Relaxed point defects in MnCoSi2 (P21)

Each is one defect in a periodic cell, named by the atoms that it adds and removes. Nearby atoms may have rearranged, and its site needn't be the most stable one. Unless it was free, the lattice is the bulk crystal's, which may come from another functional.

One interstitial H atom (Co8HMn8Si16, net moment 15.3 μB), relaxed in r2SCAN with the lattice free:
33
Lattice="8.9905 -0.0231 -8.874 -13.4785 -4.405 13.3068 -26.9584 0.0607 17.6653" pbc="T T T"
Mn 0.481 -0.022 -2.843
Co -1.729 -1.256 0.623
Mn -3.975 -0.011 1.596
Mn -4.956 -2.226 2.783
Co -6.248 -1.23 5.042
Si -8.532 -2.18 5.061
Si -6.296 -3.542 5.946
Mn -12.985 -0.003 5.993
Mn -9.444 -2.213 7.232
Si -11.555 -1.234 7.354
Si -9.406 -4.359 8.169
Co -11.731 -3.449 8.266
Co -15.227 -1.23 9.426
Si -13.052 -2.098 9.498
Si -10.781 -3.523 10.389
Mn -17.445 0.024 10.432
Mn -18.424 -2.206 11.629
Si -16.128 -1.308 11.759
Si -13.865 -4.348 12.666
Co -16.163 -3.438 12.652
Si -22.045 -2.104 13.83
Co -19.712 -1.213 13.884
Si -19.715 -3.527 14.711
H -21.476 -3.007 15.669
Mn -22.915 -2.167 16.065
Si -25.101 -1.292 16.158
Si -22.917 -4.354 17.003
Co -25.191 -3.434 17.063
Si -26.524 -2.087 18.323
Si -24.285 -3.477 19.198
Si -29.6 -1.275 20.586
Si -27.337 -4.32 21.485
Co -29.668 -3.415 21.471
